Relaxed structures: K4Cd2CS2

In K4Cd2CS2 at 1.5 GPa, every K atom was replaced by Li, Rb or Ag. Each began in the structure of K4Cd2CS2, and the atoms and the lattice relaxed at 1.5 GPa within its symmetry.

K4Cd2CS2 (P4/mmm), at 1.5 GPa, relaxed in PBE:
{"group": "P4/mmm", "cell": {"a": 4.887, "c": 9.808}, "sites": [["C", "1c", 0.5, 0.5, 0], ["Cd", "2f", 0, 0.5, 0], ["K", "2g", 0, 0, 0.3136], ["K", "2h", 0.5, 0.5, 0.3142], ["S", "2e", 0, 0.5, 0.5]]}

Li4Cd2CS2 (P4/mmm), at 1.5 GPa, relaxed in PBE:
{"group": "P4/mmm", "cell": {"a": 4.49, "c": 6.852}, "sites": [["C", "1c", 0.5, 0.5, 0], ["Cd", "2f", 0, 0.5, 0], ["Li", "2g", 0, 0, 0.334], ["Li", "2h", 0.5, 0.5, 0.3219], ["S", "2e", 0, 0.5, 0.5]]}

Rb4Cd2CS2 (P4/mmm), at 1.5 GPa, relaxed in PBE:
{"group": "P4/mmm", "cell": {"a": 4.988, "c": 10.426}, "sites": [["C", "1c", 0.5, 0.5, 0], ["Cd", "2f", 0, 0.5, 0], ["Rb", "2g", 0, 0, 0.3108], ["Rb", "2h", 0.5, 0.5, 0.3124], ["S", "2e", 0, 0.5, 0.5]]}

Ag4Cd2CS2 (P4/mmm), at 1.5 GPa, relaxed in PBE:
{"group": "P4/mmm", "cell": {"a": 4.618, "c": 7.494}, "sites": [["Ag", "2g", 0, 0, 0.293], ["Ag", "2h", 0.5, 0.5, 0.299], ["C", "1c", 0.5, 0.5, 0], ["Cd", "2f", 0, 0.5, 0], ["S", "2e", 0, 0.5, 0.5]]}
